Relaxed structures from a DFT study of Si on Hf's site in HfSiO4 (I41/amd)

They can include metastable forms and reference structures, such as a clean host or a free molecule. Learned potentials proposed many of the starting structures, and made any amorphous part.

A periodic cell (Hf29O120Si31, charge -1, net moment 1 μB), relaxed in DD-r2SCAN (26.9% exact exchange):
180
Lattice="9.8282 3.2761 8.9057 3.2761 -9.8282 -8.9057 -3.2761 9.8282 -8.9057" pbc="T T T"
O 0.004 1.212 -15.916
Si 0.004 0.008 -14.843
O 1.21 -3.279 -14.41
O 1.214 0.001 -13.778
Hf 3.277 -0.002 -13.346
Si 0.004 3.256 -13.345
O 3.335 -2.074 -12.946
O 3.288 2.067 -12.936
O 0.002 2.055 -12.273
O -0.002 4.464 -12.281
Si 3.22 -3.288 -11.899
Hf 0.008 -0.021 -11.865
Si 3.282 3.278 -11.872
O 2.081 -0.029 -11.461
O 4.489 0.011 -11.473
O -2.075 6.558 -11.452
O 1.961 -3.329 -10.972
O 4.423 -3.351 -10.759
O 2.071 3.292 -10.812
O 4.494 3.29 -10.812
Si 3.306 -6.517 -10.4
Si 3.292 -0.015 -10.377
Hf 0.011 3.27 -10.39
Hf 6.552 3.278 -10.387
O 6.531 -1.23 -9.968
O 0.008 1.212 -9.962
O 6.559 1.196 -9.984
O -0.01 5.341 -9.974
O 3.262 1.246 -9.371
O 3.269 -7.697 -9.313
O 3.441 -5.266 -9.346
O 3.363 -1.176 -9.294
O 3.281 5.338 -9.315
Si 3.723 -3.576 -9.159
Hf 3.277 -9.805 -8.904
Si 6.552 -0.007 -8.91
Hf 3.28 3.254 -8.898
Si -0.006 6.549 -8.911
O 5.315 -3.393 -8.55
O 1.204 3.281 -8.491
O 5.356 3.272 -8.492
O 7.766 3.277 -8.487
O 7.769 -0.013 -7.854
O 5.355 -6.559 -7.833
O 1.196 -0.002 -7.829
O 5.367 0.032 -7.825
O 1.203 6.546 -7.844
O -1.211 6.551 -7.838
Hf 3.28 -0.088 -7.458
Hf 3.286 -6.518 -7.378
Si 6.517 -3.301 -7.431
Si -0.001 3.271 -7.424
Si 6.558 3.279 -7.419
Hf 3.28 6.544 -7.429
O 3.281 2.055 -7.026
O 9.832 2.076 -7.006
O 3.285 4.476 -6.998
O 3.342 -4.549 -6.909
O 3.314 -1.959 -6.795
O 6.528 -4.497 -6.365
O 6.49 -2.079 -6.39
O -0.009 2.069 -6.353
O -0.004 4.481 -6.362
O 6.555 4.49 -6.357
O -0.005 8.617 -6.357
O 6.572 2.075 -6.349
Si 3.283 3.248 -5.951
Hf 6.555 -6.564 -5.932
Si 3.278 -3.28 -5.944
Hf 0.015 -0.01 -5.939
Hf 6.54 0.004 -5.943
Hf 0.004 6.55 -5.946
Hf 6.558 6.565 -5.937
O 4.495 -6.607 -5.497
O 8.621 0 -5.545
O 2.047 0.051 -5.492
O 4.508 0.064 -5.489
O 2.076 6.54 -5.539
O 8.621 6.52 -5.503
O 4.49 6.554 -5.517
O 2.065 -3.317 -4.852
O 8.6 -3.29 -4.884
O 2.076 3.261 -4.878
O 4.487 3.262 -4.872
O 8.624 3.293 -4.873
O 2.066 9.825 -4.866
O 4.477 -3.31 -4.829
Si 3.277 0.005 -4.462
Hf 0.002 3.276 -4.467
Hf 6.563 3.271 -4.453
Si 3.273 6.546 -4.467
Hf 6.526 -3.28 -4.448
Si 9.811 -0.003 -4.447
O 0.055 5.341 -4.066
O 6.552 -5.35 -4.044
O 6.563 -1.211 -4.046
O -0.023 1.221 -4.025
O 6.58 1.209 -4.029
O 6.55 5.342 -4.034
O 6.557 7.758 -4.03
O 9.838 -5.338 -3.382
O 3.268 -1.207 -3.391
O 9.765 -1.232 -3.417
O 3.275 1.202 -3.37
O 9.786 1.221 -3.408
O 3.277 5.345 -3.388
O 3.254 7.743 -3.381
Hf 3.269 -3.283 -2.984
Hf 9.817 -3.259 -2.963
Si -0.003 0.01 -2.965
Si 6.57 -0.006 -2.967
Hf 3.288 3.255 -2.982
Si 6.572 6.549 -2.971
Hf 3.268 9.837 -2.978
O 7.749 -3.298 -2.558
O 1.222 3.274 -2.569
O 5.346 3.279 -2.553
O 7.757 3.291 -2.552
O 5.34 -3.279 -2.54
O 11.908 -3.211 -2.534
O 5.336 9.82 -2.546
O 1.203 0.023 -1.894
O 5.342 -0.007 -1.917
O 7.756 -0.009 -1.881
O 7.763 6.549 -1.891
O 5.358 6.553 -1.903
Si 6.551 -3.287 -1.48
Hf 3.28 -0.006 -1.492
Si 6.553 3.281 -1.484
Hf 3.335 6.546 -1.525
Si 6.546 9.835 -1.482
Hf 9.868 -0.002 -1.424
O 9.847 -4.492 -1.057
O 3.267 -2.069 -1.068
O 9.783 -2.092 -1.084
O 3.28 2.068 -1.067
O 9.799 2.084 -1.078
O 3.282 4.48 -1.077
O 6.549 -2.08 -0.412
O 6.541 2.076 -0.415
O 6.544 4.492 -0.418
O 6.549 8.622 -0.416
O 6.55 11.046 -0.415
Si 9.836 -3.276 0.002
Hf 6.546 -0.004 -0.008
Si 3.282 3.273 0
Si 9.827 3.273 0.003
Hf 6.56 6.556 0.013
O 2.062 0.007 0.419
O 4.472 -0.004 0.409
O 10.927 -0.035 0.367
O 8.616 6.549 0.419
O 4.445 6.555 0.402
O 8.53 0.009 0.481
O 8.632 -3.285 1.076
O 11.053 -3.244 1.06
O 4.488 3.282 1.068
O 8.614 3.277 1.066
Si 3.273 -0.002 1.484
Si 9.807 -0.005 1.475
Hf 6.556 3.269 1.487
Hf 6.548 9.836 1.491
O 6.523 -1.219 1.908
O 6.518 1.212 1.912
O 6.545 5.349 1.896
O 6.548 7.756 1.899
O 9.804 -1.207 2.571
O 3.285 1.204 2.553
O 9.82 1.2 2.569
Si 6.544 -0.005 2.965
Si 6.543 6.551 2.973
O 5.346 3.286 3.39
O 7.76 3.28 3.383
O 7.749 -0.007 4.039
O 7.753 6.553 4.039
Hf 9.837 0.002 4.445
Si 6.557 3.286 4.454
O 9.824 2.074 4.881
O 6.558 2.075 5.519
O 8.623 3.289 7.015

A periodic cell (Hf29O120Si31, charge -2), relaxed in DD-r2SCAN (26.9% exact exchange):
180
Lattice="9.8282 3.2761 8.9057 3.2761 -9.8282 -8.9057 -3.2761 9.8282 -8.9057" pbc="T T T"
O 0.002 1.205 -15.922
Si 0 0.007 -14.846
O 1.207 -3.276 -14.414
O 1.21 -0.001 -13.783
Si 0.002 3.252 -13.351
Hf 3.275 -0.007 -13.347
O 3.337 -2.073 -12.961
O 3.293 2.074 -12.929
O 0.003 2.058 -12.268
O -0.007 4.467 -12.29
Si 3.256 -3.291 -11.894
Hf 0.006 -0.018 -11.871
Si 3.281 3.293 -11.873
O 2.076 0.004 -11.475
O 4.484 0.032 -11.477
O -2.075 6.554 -11.447
O 1.929 -3.314 -11.056
O 4.495 -3.372 -10.853
O 2.065 3.332 -10.821
O 4.498 3.33 -10.821
Si 3.316 -6.564 -10.393
Si 3.282 0.065 -10.387
Hf 0.01 3.271 -10.394
Hf 6.551 3.278 -10.389
O 6.532 -1.225 -9.971
O 0.011 1.215 -9.959
O 6.55 1.198 -9.98
O -0.01 5.341 -9.974
O 3.259 1.346 -9.42
O 3.26 -7.781 -9.344
O 3.475 -5.386 -9.3
O 3.33 -1.044 -9.273
O 3.287 5.36 -9.311
Si 3.612 -3.533 -9.026
Si 0.001 -0.003 -8.903
Si 6.548 -0.009 -8.91
Hf 3.279 3.293 -8.896
Si -0.004 6.548 -8.907
O 5.41 -3.433 -8.56
O 1.206 3.291 -8.491
O 5.355 3.281 -8.492
O 7.762 3.267 -8.487
O 7.769 -0.016 -7.858
O 5.373 -6.584 -7.819
O 1.19 0.012 -7.821
O 5.368 0.038 -7.818
O -1.21 6.55 -7.838
O 1.206 6.544 -7.843
Hf 3.278 -0.082 -7.456
Hf 3.297 -6.522 -7.4
Si 6.563 -3.308 -7.432
Si 0.001 3.271 -7.425
Si 6.556 3.278 -7.42
Hf 3.281 6.556 -7.422
O 3.281 2.062 -7.031
O 9.824 2.067 -7
O 3.29 4.486 -6.99
O 3.336 -4.596 -6.814
O 3.308 -1.94 -6.75
O 6.558 -4.498 -6.351
O 6.511 -2.084 -6.383
O -0.01 2.07 -6.353
O -0.004 4.481 -6.366
O 6.55 4.488 -6.358
O -0.006 8.614 -6.361
O 6.573 2.074 -6.349
Si 3.285 3.25 -5.951
Hf 6.555 -6.564 -5.928
Si 3.278 -3.279 -5.925
Hf 0.015 -0.008 -5.935
Hf 6.541 0 -5.943
Hf 0.005 6.548 -5.935
Hf 6.563 6.563 -5.937
O 8.62 -0.005 -5.552
O 4.501 -6.631 -5.49
O 2.042 0.064 -5.479
O 4.515 0.074 -5.476
O 2.081 6.537 -5.534
O 8.613 6.494 -5.497
O 4.493 6.561 -5.525
O 8.612 -3.296 -4.885
O 2.078 3.261 -4.882
O 4.491 3.252 -4.876
O 8.62 3.303 -4.876
O 2.062 9.825 -4.859
O 2.062 -3.305 -4.836
O 4.483 -3.297 -4.815
Hf 6.535 -3.278 -4.453
Si 3.278 0.007 -4.459
Si 9.809 -0.002 -4.45
Hf 0.007 3.279 -4.46
Hf 6.562 3.271 -4.454
Si 3.283 6.545 -4.463
O 0.047 5.338 -4.083
O 6.55 -5.342 -4.048
O 6.568 -1.208 -4.043
O -0.03 1.213 -4.024
O 6.59 1.21 -4.03
O 6.538 5.339 -4.034
O 6.555 7.755 -4.029
O 9.848 -5.339 -3.383
O 3.269 -1.207 -3.389
O 9.746 -1.237 -3.43
O 3.274 1.202 -3.364
O 9.759 1.231 -3.426
O 3.309 5.331 -3.404
O 3.275 7.75 -3.391
Hf 3.272 -3.283 -2.98
Hf 9.828 -3.258 -2.966
Si 6.575 -0.003 -2.966
Hf 3.289 3.258 -2.98
Si 6.556 6.546 -2.968
Hf 3.264 9.826 -2.975
O 7.754 -3.293 -2.558
O 1.225 3.243 -2.578
O 5.352 3.264 -2.558
O 7.759 3.296 -2.553
O 5.343 -3.273 -2.536
O 11.916 -3.225 -2.533
O 5.336 9.82 -2.547
O 1.203 -0.002 -1.901
O 5.34 -0.004 -1.924
O 7.758 -0.005 -1.878
O 5.35 6.55 -1.9
O 7.762 6.546 -1.901
Si 6.556 -3.271 -1.482
Hf 3.274 -0.008 -1.494
Si 6.555 3.279 -1.485
Hf 3.284 6.532 -1.508
Si 6.545 9.826 -1.482
Hf 9.885 0 -1.44
O 9.851 -4.491 -1.058
O 3.271 -2.071 -1.066
O 9.786 -2.092 -1.09
O 3.279 2.054 -1.06
O 9.801 2.088 -1.084
O 3.309 4.456 -1.089
O 6.548 -2.067 -0.413
O 6.538 2.076 -0.416
O 6.551 4.488 -0.42
O 6.555 8.616 -0.417
O 6.547 11.033 -0.413
Hf 13.101 -6.55 0.003
Si 9.839 -3.272 -0.001
Hf 6.528 0.002 -0.01
Si 3.289 3.265 0.002
Hf 6.563 6.552 0.002
O 2.057 -0.003 0.421
O 4.462 -0.005 0.406
O 10.853 -0.03 0.359
O 8.623 6.546 0.413
O 4.513 6.56 0.429
O 8.471 0.012 0.519
O 8.633 -3.276 1.07
O 11.053 -3.252 1.061
O 4.497 3.282 1.068
O 8.613 3.269 1.063
Si 3.267 -0.005 1.485
Si 9.759 -0.003 1.483
Hf 6.557 3.27 1.489
Hf 6.549 9.827 1.492
O 6.498 -1.217 1.916
O 6.491 1.218 1.919
O 6.568 5.342 1.901
O 6.569 7.756 1.905
O 9.796 -1.206 2.577
O 3.289 1.198 2.558
O 9.809 1.202 2.574
Si 6.534 -0.001 2.968
Si 6.555 6.548 2.973
O 5.348 3.29 3.393
O 7.761 3.272 3.385
O 7.745 0 4.034
O 7.761 6.551 4.043
Hf 9.834 -0.001 4.448
Si 6.559 3.283 4.456
O 9.825 2.067 4.878
O 6.552 2.072 5.52
Si 9.822 3.276 5.939
O 8.617 3.259 7.008

A periodic cell (Hf29O120Si31), relaxed in r2SCAN:
180
Lattice="9.8719 3.2906 8.956 3.2906 -9.8719 -8.956 -3.2906 9.8719 -8.956" pbc="T T T"
O 0.007 1.233 -16.023
Si 0.006 0.024 -14.936
O 1.213 -3.29 -14.533
O 1.224 0.019 -13.857
Hf 3.301 0.009 -13.452
Si 0.001 3.266 -13.414
O 3.294 -2.075 -13.086
O 3.309 2.054 -13.007
O -0.002 2.06 -12.326
O -0.002 4.484 -12.342
Si 3.291 -3.291 -12.05
Hf 0.008 -0.008 -11.939
Si 3.292 3.269 -11.936
O 2.085 -0.101 -11.525
O 4.506 -0.096 -11.528
O -2.084 6.592 -11.502
O 2.135 -3.292 -10.894
O 4.447 -3.29 -10.894
O 2.079 3.246 -10.855
O 4.502 3.251 -10.852
Si 3.287 -6.403 -10.441
Si 3.295 -0.179 -10.441
Hf -0.02 3.278 -10.447
Hf 6.582 3.29 -10.443
O 6.556 -1.215 -10.038
O 0.001 1.197 -10.027
O 6.574 1.212 -10.035
O -0.003 5.358 -10.032
O 3.292 -7.613 -9.359
O 3.29 -5.085 -9.421
Si 3.291 -3.291 -9.443
O 3.293 -1.496 -9.421
O 3.291 1.031 -9.359
O 3.302 5.329 -9.369
Hf 3.3 -9.8 -8.96
Si 0.01 -0.016 -8.952
Si 6.564 -0.002 -8.956
Hf 3.283 3.219 -8.96
Si 0.001 6.581 -8.972
O 1.493 -3.291 -8.601
O 5.089 -3.29 -8.601
O 1.194 3.26 -8.551
O 5.366 3.273 -8.54
O 7.798 3.308 -8.54
O 5.36 -6.557 -7.875
O 1.222 -0.025 -7.875
O 5.352 -0.015 -7.879
O 7.78 0.002 -7.881
O -1.218 6.584 -7.898
O 1.219 6.578 -7.898
Si 6.338 -3.288 -7.506
Si -0.027 3.272 -7.479
Si 6.582 3.29 -7.461
Hf 3.307 6.556 -7.474
Hf 3.294 -6.51 -7.407
Hf 3.289 -0.072 -7.407
O 3.285 2.057 -7.067
O 9.88 2.099 -7.057
O 3.284 4.481 -7.057
O 3.293 -4.598 -6.838
O 3.29 -1.983 -6.838
O 6.452 -4.498 -6.41
O 6.446 -2.08 -6.412
O -0.02 2.064 -6.395
O 6.585 2.075 -6.386
O -0.011 4.495 -6.416
O 6.579 4.506 -6.386
O 0.013 8.667 -6.416
Hf 6.573 -6.569 -5.974
Hf 0.01 -0.013 -5.974
Hf 6.568 -0.008 -5.973
Si 3.286 3.267 -5.979
Hf 0.001 6.581 -6.032
Hf 6.596 6.589 -5.973
Si 3.291 -3.291 -5.934
O 8.654 0 -5.565
O 2.08 6.581 -5.577
O 4.51 6.58 -5.565
O 4.519 -6.656 -5.515
O 2.064 0.074 -5.515
O 4.516 0.073 -5.517
O 8.648 6.508 -5.517
O 8.626 -3.288 -4.908
O 2.068 3.271 -4.901
O 4.498 3.281 -4.897
O 8.665 3.3 -4.897
O 2.1 9.876 -4.912
O 2.085 -3.291 -4.823
O 4.497 -3.291 -4.823
Hf 6.549 -3.296 -4.48
Si 3.291 0.024 -4.458
Si 9.872 -0.002 -4.496
Hf -0.009 3.282 -4.496
Hf 6.582 3.29 -4.478
Si 3.292 6.583 -4.496
O 6.589 -5.382 -4.055
O 6.604 -1.217 -4.062
O -0.017 1.236 -4.051
O -0.002 5.365 -4.13
O 6.56 7.798 -4.062
O 6.611 1.215 -4.047
O 6.553 5.366 -4.047
O 9.869 -5.367 -3.404
O 3.294 -1.194 -3.386
O 9.885 -1.213 -3.414
O 3.294 1.23 -3.37
O 9.889 1.205 -3.411
O 3.275 5.376 -3.411
O 3.279 7.794 -3.414
Hf 3.291 -3.291 -2.979
Hf 9.868 -3.292 -2.992
Si 0 0.021 -2.98
Si 6.606 -0.005 -2.98
Hf 3.284 3.298 -2.983
Si 6.558 6.586 -2.98
Hf 3.295 9.873 -2.992
O 7.807 -3.303 -2.564
O 11.948 -3.195 -2.572
O 5.364 3.293 -2.566
O 7.8 3.288 -2.566
O 1.207 3.391 -2.569
O 5.357 9.884 -2.564
O 5.376 -3.302 -2.546
O 1.213 0.044 -1.899
O 5.4 -0.007 -1.896
O 7.824 -0.012 -1.893
O 5.34 6.593 -1.893
O 7.764 6.588 -1.896
Si 6.598 -3.319 -1.483
Hf 3.312 0.012 -1.491
Hf 9.898 -0.006 -1.504
Si 6.582 3.29 -1.493
Hf 3.266 6.587 -1.504
Si 6.566 9.9 -1.483
O 9.88 -4.503 -1.079
O 3.295 -2.068 -1.076
O 9.899 -2.076 -1.082
O 3.291 2.093 -1.071
O 9.896 2.062 -1.079
O 3.268 4.518 -1.079
O 6.615 -2.097 -0.409
O 6.602 2.072 -0.417
O 6.562 4.509 -0.417
O 6.549 8.678 -0.409
O 6.571 11.124 -0.413
Si 9.891 -3.289 0
Hf 6.644 -0.011 0.011
Si 3.282 3.306 0.004
Hf 6.52 6.592 0.011
O 2.098 0.03 0.405
O 4.545 0.01 0.411
O 8.85 -0.005 0.404
O 4.315 6.585 0.404
O 8.619 6.571 0.411
O 8.675 -3.293 1.075
O 11.103 -3.276 1.077
O 4.502 3.302 1.075
O 8.662 3.279 1.075
Si 3.319 0.018 1.477
Si 10.117 -0.003 1.45
Hf 6.582 3.29 1.487
Hf 6.566 9.897 1.482
O 6.627 -1.217 1.893
O 6.629 1.206 1.892
O 6.535 5.375 1.892
O 6.537 7.798 1.893
O 10.009 -1.211 2.544
O 10.003 1.207 2.546
O 3.312 1.226 2.561
Si 6.617 -0.005 2.976
Si 6.547 6.586 2.976
O 5.367 3.289 3.395
O 7.797 3.292 3.395
O 7.829 -0.003 4.048
O 7.774 6.576 4.044
Hf 9.906 0.005 4.476
Si 6.582 3.29 4.473
O 9.866 2.091 4.901
O 6.586 2.076 5.552
O 8.662 3.33 7.06

A periodic cell (Hf29O120Si31, charge -1, net moment 1 μB), relaxed in r2SCAN:
180
Lattice="9.8719 3.2906 8.956 3.2906 -9.8719 -8.956 -3.2906 9.8719 -8.956" pbc="T T T"
O 0.003 1.22 -16.008
Si 0.004 0.009 -14.927
O 1.218 -3.293 -14.496
O 1.221 0.002 -13.854
Hf 3.292 -0.002 -13.422
Si 0.004 3.27 -13.421
O 3.346 -2.081 -13.025
O 3.302 2.073 -13.01
O 0.003 2.062 -12.34
O -0.002 4.487 -12.35
Si 3.235 -3.302 -11.97
Hf 0.008 -0.021 -11.933
Si 3.297 3.292 -11.939
O 2.088 -0.034 -11.527
O 4.511 0.006 -11.539
O -2.082 6.586 -11.517
O 1.975 -3.339 -11.021
O 2.079 3.304 -10.871
O 4.515 3.303 -10.871
O 4.448 -3.359 -10.829
Si 3.32 -6.543 -10.459
Si 3.307 -0.022 -10.434
Hf 0.011 3.284 -10.449
Hf 6.581 3.293 -10.446
O 6.562 -1.236 -10.027
O 0.009 1.219 -10.02
O 6.587 1.204 -10.042
O -0.009 5.362 -10.033
O 3.283 -7.732 -9.366
O 3.451 -5.285 -9.395
O 3.277 1.245 -9.419
O 3.296 5.358 -9.366
O 3.378 -1.195 -9.344
Si 3.724 -3.568 -9.219
Hf 3.291 -9.847 -8.955
Si 6.581 -0.007 -8.96
Si -0.005 6.578 -8.962
Hf 3.294 3.265 -8.949
O 5.337 -3.398 -8.603
O 1.11 -3.323 -8.59
O 1.211 3.294 -8.541
O 5.377 3.285 -8.541
O 7.802 3.291 -8.536
O 5.376 -6.588 -7.875
O 1.205 -0.004 -7.872
O 5.388 0.03 -7.868
O 7.805 -0.012 -7.896
O -1.218 6.579 -7.881
O 1.211 6.574 -7.886
Si 6.543 -3.313 -7.474
Hf 3.295 -0.089 -7.496
Si -0.001 3.285 -7.467
Si 6.587 3.293 -7.461
Hf 3.295 6.572 -7.471
Hf 3.301 -6.543 -7.422
O 3.295 2.061 -7.068
O 9.875 2.084 -7.047
O 3.299 4.497 -7.04
O 3.348 -4.574 -6.94
O 3.325 -1.969 -6.839
O 6.553 -4.518 -6.4
O 6.518 -2.086 -6.423
O -0.009 2.076 -6.387
O 6.6 2.082 -6.383
O -0.004 4.502 -6.396
O 6.583 4.511 -6.391
O -0.004 8.654 -6.392
Hf 6.584 -6.593 -5.966
Si 3.291 -3.295 -5.975
Hf 0.015 -0.011 -5.972
Hf 6.569 0.004 -5.976
Si 3.297 3.262 -5.985
Hf 0.003 6.579 -5.982
Hf 6.588 6.593 -5.971
O 8.658 -0.001 -5.577
O 2.082 6.569 -5.571
O 4.512 6.583 -5.551
O 4.517 -6.638 -5.53
O 2.055 0.051 -5.524
O 4.529 0.063 -5.522
O 8.656 6.546 -5.535
O 2.072 -3.327 -4.875
O 4.499 -3.321 -4.854
O 8.636 -3.304 -4.91
O 2.082 3.275 -4.904
O 4.509 3.276 -4.898
O 8.66 3.308 -4.898
O 2.073 9.869 -4.891
Hf 6.555 -3.295 -4.473
Si 3.291 0.006 -4.486
Si 9.856 -0.003 -4.473
Hf 0.002 3.289 -4.492
Hf 6.592 3.286 -4.478
Si 3.288 6.575 -4.493
O 6.581 -5.372 -4.068
O 6.593 -1.218 -4.07
O -0.023 1.228 -4.05
O 6.609 1.216 -4.054
O 0.051 5.362 -4.092
O 6.578 5.364 -4.058
O 6.586 7.794 -4.054
O 9.881 -5.36 -3.399
O 3.283 -1.214 -3.408
O 9.813 -1.239 -3.433
O 3.29 1.21 -3.387
O 9.833 1.227 -3.425
O 3.292 5.366 -3.406
O 3.27 7.78 -3.399
Hf 3.284 -3.297 -3
Hf 9.861 -3.274 -2.981
Si -0.003 0.01 -2.982
Si 6.6 -0.006 -2.983
Hf 3.302 3.271 -2.998
Si 6.601 6.578 -2.988
Hf 3.283 9.88 -2.995
O 5.362 -3.295 -2.556
O 7.787 -3.313 -2.574
O 11.958 -3.225 -2.551
O 1.229 3.291 -2.586
O 5.368 3.292 -2.57
O 7.794 3.305 -2.569
O 5.358 9.864 -2.563
O 1.21 0.023 -1.903
O 5.364 -0.007 -1.926
O 7.794 -0.009 -1.89
O 5.38 6.582 -1.912
O 7.8 6.578 -1.9
Si 6.581 -3.303 -1.488
Hf 3.295 -0.006 -1.5
Si 6.583 3.295 -1.492
Hf 3.35 6.575 -1.532
Si 6.575 9.88 -1.489
Hf 9.912 -0.002 -1.432
O 9.89 -4.514 -1.065
O 3.283 -2.076 -1.076
O 9.828 -2.099 -1.092
O 3.294 2.076 -1.075
O 9.843 2.09 -1.086
O 3.298 4.503 -1.085
O 6.579 -2.088 -0.413
O 6.571 2.083 -0.415
O 6.574 4.514 -0.419
O 6.578 8.659 -0.416
O 6.579 11.098 -0.415
Si 9.88 -3.291 0.002
Hf 6.576 -0.005 -0.008
Si 3.297 3.288 0
Si 9.872 3.287 0.003
Hf 6.589 6.585 0.013
O 2.07 0.008 0.419
O 4.494 -0.004 0.409
O 4.468 6.584 0.404
O 8.652 6.578 0.419
O 8.568 0.008 0.481
O 8.668 -3.299 1.083
O 11.104 -3.259 1.069
O 4.51 3.297 1.076
O 8.651 3.291 1.075
Si 3.288 -0.001 1.492
Si 9.853 -0.005 1.483
Hf 6.585 3.283 1.496
Hf 6.577 9.881 1.499
O 6.552 -1.227 1.917
O 6.547 1.219 1.92
O 6.574 5.37 1.904
O 6.577 7.793 1.908
O 9.852 -1.214 2.587
O 3.3 1.211 2.569
O 9.865 1.207 2.585
Si 6.573 -0.006 2.982
Si 6.572 6.58 2.989
O 5.367 3.301 3.407
O 7.797 3.294 3.4
O 7.786 -0.007 4.063
O 7.79 6.581 4.063
Hf 9.88 0.002 4.471
Si 6.586 3.3 4.479
O 9.868 2.081 4.907
O 6.586 2.081 5.552
O 8.659 3.303 7.056

A periodic cell (Hf29O120Si31, charge -2), relaxed in r2SCAN:
180
Lattice="9.8719 3.2906 8.956 3.2906 -9.8719 -8.956 -3.2906 9.8719 -8.956" pbc="T T T"
O 0.002 1.213 -16.014
Si 0 0.007 -14.93
O 1.214 -3.29 -14.498
O 1.217 0.001 -13.859
Hf 3.29 -0.008 -13.422
Si 0.002 3.268 -13.426
O 3.346 -2.08 -13.037
O 3.307 2.08 -13.004
O -0.007 4.49 -12.358
O 0.003 2.065 -12.337
Si 3.272 -3.305 -11.961
Hf 0.006 -0.018 -11.938
Si 3.296 3.307 -11.94
O 2.083 0.001 -11.54
O 4.506 0.027 -11.542
O -2.082 6.583 -11.515
O 1.94 -3.325 -11.108
O 4.525 -3.378 -10.924
O 2.072 3.346 -10.881
O 4.52 3.344 -10.88
Si 3.327 -6.596 -10.451
Hf 0.01 3.286 -10.452
Si 3.296 0.061 -10.444
Hf 6.58 3.292 -10.448
O 6.562 -1.231 -10.03
O 0.012 1.222 -10.018
O 6.578 1.206 -10.038
O -0.01 5.363 -10.033
O 3.275 1.351 -9.47
O 3.274 -7.823 -9.398
O 3.301 5.381 -9.362
O 3.475 -5.412 -9.346
O 3.341 -1.058 -9.321
Si 3.613 -3.54 -9.062
Si 0.001 -0.003 -8.953
Si 6.577 -0.008 -8.96
Hf 9.869 3.292 -8.954
Si -0.004 6.577 -8.958
Hf 3.294 3.306 -8.947
O 5.432 -3.436 -8.606
O 1.213 3.305 -8.541
O 5.377 3.295 -8.542
O 7.799 3.281 -8.537
O 5.393 -6.612 -7.861
O 1.198 0.012 -7.863
O 5.39 0.037 -7.861
O 7.806 -0.016 -7.9
O -1.217 6.579 -7.881
O 1.214 6.573 -7.885
Si 6.594 -3.32 -7.473
Hf 3.292 -0.082 -7.498
Si 0.001 3.285 -7.467
Si 6.585 3.292 -7.462
Hf 3.295 6.584 -7.464
Hf 3.31 -6.551 -7.443
O 3.295 2.069 -7.072
O 9.868 2.074 -7.041
O 3.304 4.508 -7.031
O 3.347 -4.612 -6.865
O 3.321 -1.95 -6.799
O 6.585 -4.519 -6.384
O 6.542 -2.09 -6.414
O -0.01 2.077 -6.387
O 6.602 2.081 -6.383
O -0.004 4.503 -6.4
O 6.578 4.51 -6.392
O -0.006 8.65 -6.395
Hf 6.584 -6.592 -5.961
Si 3.293 -3.293 -5.958
Hf 0.015 -0.008 -5.968
Hf 6.57 0 -5.976
Si 3.299 3.264 -5.985
Hf 0.004 6.577 -5.968
Hf 6.592 6.591 -5.971
O 8.656 -0.006 -5.584
O 2.088 6.567 -5.566
O 4.514 6.59 -5.56
O 4.523 -6.657 -5.524
O 2.05 0.063 -5.512
O 4.537 0.073 -5.509
O 8.649 6.526 -5.53
O 2.07 -3.319 -4.863
O 8.649 -3.311 -4.911
O 2.084 3.275 -4.907
O 4.513 3.266 -4.901
O 8.656 3.318 -4.902
O 2.07 9.868 -4.884
O 4.505 -3.311 -4.843
Hf 6.565 -3.292 -4.478
Si 3.293 0.008 -4.483
Si 9.853 -0.002 -4.476
Hf 0.007 3.294 -4.485
Hf 6.59 3.286 -4.479
Si 3.298 6.574 -4.488
O 6.579 -5.364 -4.073
O 6.598 -1.216 -4.067
O 6.62 1.217 -4.054
O 0.043 5.36 -4.107
O 6.567 5.361 -4.058
O 6.583 7.791 -4.054
O -0.03 1.22 -4.048
O 9.892 -5.361 -3.4
O 3.285 -1.214 -3.407
O 9.792 -1.244 -3.447
O 3.289 1.209 -3.382
O 9.804 1.239 -3.444
O 3.327 5.352 -3.423
O 3.293 7.788 -3.411
Hf 3.287 -3.297 -2.996
Hf 9.871 -3.273 -2.983
Si 6.606 -0.003 -2.982
Hf 3.302 3.274 -2.996
Si 6.584 6.575 -2.985
Hf 3.278 9.87 -2.992
O 5.365 -3.288 -2.553
O 7.791 -3.308 -2.574
O 11.965 -3.242 -2.551
O 1.231 3.261 -2.593
O 5.373 3.278 -2.574
O 7.796 3.31 -2.569
O 5.358 9.864 -2.564
O 1.211 -0.005 -1.911
O 5.362 -0.004 -1.933
O 7.796 -0.005 -1.886
O 5.371 6.579 -1.908
O 7.798 6.575 -1.911
Si 6.585 -3.287 -1.49
Hf 3.29 -0.008 -1.502
Si 6.584 3.293 -1.494
Hf 3.294 6.562 -1.516
Si 6.574 9.87 -1.49
Hf 9.931 0 -1.449
O 9.894 -4.514 -1.066
O 3.286 -2.078 -1.074
O 9.831 -2.099 -1.098
O 3.292 2.062 -1.068
O 9.846 2.095 -1.092
O 3.322 4.479 -1.096
O 6.576 -2.075 -0.414
O 6.567 2.083 -0.417
O 6.581 4.509 -0.42
O 6.585 8.652 -0.417
O 6.577 11.083 -0.413
Si 9.883 -3.288 -0.001
Hf 6.559 0.002 -0.01
Si 3.303 3.28 0.002
Hf 6.591 6.58 0.002
O 2.065 -0.003 0.421
O 4.485 -0.004 0.407
O 10.911 -0.03 0.358
O 4.538 6.59 0.433
O 8.659 6.575 0.414
O 8.51 0.012 0.519
O 8.668 -3.289 1.077
O 11.103 -3.268 1.069
O 4.518 3.297 1.076
O 8.649 3.283 1.071
Si 3.282 -0.004 1.493
Si 9.806 -0.003 1.49
Hf 6.586 3.285 1.497
Hf 6.578 9.87 1.5
O 6.528 -1.225 1.925
O 6.521 1.226 1.928
O 6.598 5.363 1.91
O 6.6 7.792 1.914
O 9.844 -1.213 2.592
O 3.304 1.206 2.574
O 9.857 1.209 2.589
Si 6.563 -0.001 2.985
Si 6.585 6.577 2.989
O 5.369 3.305 3.411
O 7.798 3.286 3.402
O 7.783 0.001 4.058
O 7.798 6.58 4.068
Hf 9.878 -0.001 4.473
Si 6.588 3.297 4.481
O 9.868 2.074 4.902
O 6.58 2.079 5.553
Si 9.866 3.289 5.973
O 8.653 3.271 7.049
